Relaxed structures: P-3m1 Sc2C(0001) on Pm-3n V3Ge(111)

4 cells of Sc2C(0001) on 1 of V3Ge(111), with [1-210] along [10-1]; the film is strained by +0.7% and +0.7% in the plane and +0.2% along its normal. The learned potential PET-MAD placed the film on the substrate, for up to three pairs of terminations. DFT then relaxed up to 6 Å on each side of the interface, with the rest of the substrate held and the rest of the film rigid, and the same atoms of each slab alone.

The interface (12 C, 9 Ge, 24 Sc and 27 V atoms), relaxed in r2SCAN+rVV10:
72
Lattice="6.6889 0 0 -3.3445 5.7928 0 0 0 40.32" pbc="T T F"
V 4.018 0.544 6.976
V 1.8 2.017 6.977
V 4.191 3.204 6.976
Ge -0.006 3.858 7.478
V 1.689 0.103 8.131
V 5.749 1.416 8.133
V 2.584 4.271 8.131
Ge 3.341 1.928 9.031
V 0.805 2.376 9.489
V -1.694 3.905 9.489
V 0.881 5.302 9.488
Ge 3.342 5.792 10.207
V 2.49 0.45 10.917
V 5.051 1.931 10.913
V 2.49 3.409 10.915
Ge -0.001 3.861 11.542
V 5.017 0 12.232
V 0.836 1.448 12.232
V -2.508 4.345 12.232
Ge 3.345 1.931 12.922
V -0.853 2.384 13.598
V 1.707 3.866 13.598
V -0.858 5.341 13.597
Ge -0.001 0.002 14.272
V 4.205 0.495 14.983
V 1.667 1.907 14.981
V 4.156 3.397 14.982
Ge -0.003 3.863 15.496
V -0.806 1.534 16.318
V 2.416 4.335 16.319
V -1.619 5.726 16.32
Ge 3.344 1.933 17.106
V 0.8 2.55 17.54
V -1.544 3.834 17.539
V 0.735 5.21 17.542
Ge 6.684 0.004 18.163
Sc 1.7 0.899 20.113
Sc 5.054 1.031 20.112
Sc 3.263 3.872 20.112
Sc -0.006 3.864 20.173
C 3.356 0.017 21.335
C 1.67 2.878 21.335
C 4.991 2.906 21.335
C 6.683 0.003 21.407
Sc 0.005 1.925 22.575
Sc 3.339 1.935 22.563
Sc -1.691 4.824 22.575
Sc 1.668 4.845 22.575
Sc 3.339 0.004 25.588
Sc 6.683 0.004 25.588
Sc 1.666 2.9 25.588
Sc 5.011 2.9 25.588
C -0.006 1.935 26.819
C 3.339 1.935 26.819
C -1.678 4.831 26.819
C 1.666 4.831 26.819
Sc 1.666 0.969 28.047
Sc 5.011 0.969 28.047
Sc -0.006 3.865 28.047
Sc 3.339 3.865 28.047
Sc 0.008 0.013 31.052
Sc 3.352 0.013 31.052
Sc -1.664 2.909 31.052
Sc 1.68 2.909 31.052
C 0.007 1.942 32.319
C 3.351 1.942 32.319
C -1.666 4.838 32.319
C 1.679 4.838 32.319
Sc 1.681 0.977 33.47
Sc 5.025 0.977 33.47
Sc 0.008 3.874 33.47
Sc 3.353 3.874 33.47

The strained slab of P-3m1 Sc2C(0001) alone (12 C and 24 Sc atoms), relaxed in r2SCAN+rVV10:
36
Lattice="6.6889 0 0 -3.3445 5.7928 0 0 0 26.88" pbc="T T F"
Sc 1.681 0.98 6.823
Sc 5.026 0.98 6.823
Sc 0.009 3.876 6.823
Sc 3.354 3.876 6.823
C 0.008 0.015 7.901
C 3.352 0.015 7.901
C -1.664 2.911 7.901
C 1.68 2.911 7.901
Sc 0.008 1.946 9.238
Sc 3.353 1.946 9.238
Sc -1.664 4.842 9.238
Sc 1.681 4.842 9.238
Sc 0.003 0.013 12.197
Sc 3.347 0.013 12.197
Sc -1.669 2.91 12.197
Sc 1.675 2.91 12.197
C 0.003 1.944 13.429
C 3.348 1.944 13.429
C -1.669 4.841 13.429
C 1.675 4.841 13.429
Sc 1.675 0.979 14.657
Sc 5.02 0.979 14.657
Sc 0.003 3.875 14.657
Sc 3.347 3.875 14.657
Sc 0.017 0.023 17.662
Sc 3.361 0.023 17.662
Sc -1.656 2.919 17.662
Sc 1.689 2.919 17.662
C 0.016 1.951 18.928
C 3.36 1.951 18.928
C -1.657 4.848 18.928
C 1.688 4.848 18.928
Sc 1.689 0.987 20.08
Sc 5.034 0.987 20.08
Sc 0.017 3.883 20.08
Sc 3.362 3.883 20.08

The interface (12 C, 9 Ge, 24 Sc and 27 V atoms), relaxed in r2SCAN+rVV10:
72
Lattice="6.6889 0 0 -3.3445 5.7928 0 0 0 40.32" pbc="T T F"
Ge 3.335 5.79 6.831
V 4.091 0.483 7.508
V 1.71 1.997 7.506
V 4.218 3.307 7.506
Ge -0.004 3.861 8.175
V 1.689 0.102 8.742
V 5.751 1.415 8.743
V 2.582 4.275 8.744
Ge 3.341 1.931 9.54
V 0.837 2.383 10.135
V -1.704 3.874 10.138
V 0.858 5.33 10.136
Ge 6.686 0 10.804
V 2.495 0.468 11.506
V 5.034 1.928 11.503
V 2.502 3.397 11.505
Ge 0 3.862 12.161
V 5.017 0 12.844
V 0.836 1.448 12.844
V -2.508 4.345 12.844
Ge 3.346 1.931 13.521
V -0.868 2.377 14.178
V 1.724 3.854 14.178
V -0.85 5.359 14.177
Ge 3.344 5.792 14.871
V 4.201 0.517 15.605
V 1.69 1.899 15.602
V 4.146 3.378 15.603
Ge 0.006 3.863 16.011
V -0.736 1.431 17.022
V 2.474 4.438 17.017
V -1.724 5.718 16.995
Ge 3.35 1.925 17.727
V 0.935 2.681 18.016
V -1.486 3.658 18.007
V 0.55 5.241 18.032
Sc 1.701 0.818 20.205
Sc 5.098 1.015 20.213
Sc 3.232 3.847 20.213
Sc -0.008 3.82 20.434
C 1.678 2.815 21.486
C 4.974 2.869 21.499
C 0.032 5.783 21.478
C 3.344 5.754 21.464
Sc 0.009 1.861 22.716
Sc 3.341 1.889 22.692
Sc -1.706 4.797 22.713
Sc 1.691 4.812 22.71
Sc 1.67 2.856 25.712
Sc 5.015 2.856 25.712
Sc -0.002 5.753 25.712
Sc 3.342 5.753 25.712
C -0.002 1.891 26.943
C 3.342 1.891 26.943
C -1.674 4.787 26.943
C 1.67 4.787 26.943
Sc 1.67 0.925 28.171
Sc 5.015 0.925 28.171
Sc -0.002 3.822 28.171
Sc 3.342 3.822 28.171
Sc 1.684 2.865 31.176
Sc 5.028 2.865 31.176
Sc 0.012 5.762 31.176
Sc 3.356 5.762 31.176
C 0.01 1.898 32.443
C 3.355 1.898 32.443
C -1.662 4.794 32.443
C 1.683 4.794 32.443
Sc 1.684 0.933 33.594
Sc 5.029 0.933 33.594
Sc 0.012 3.83 33.594
Sc 3.357 3.83 33.594
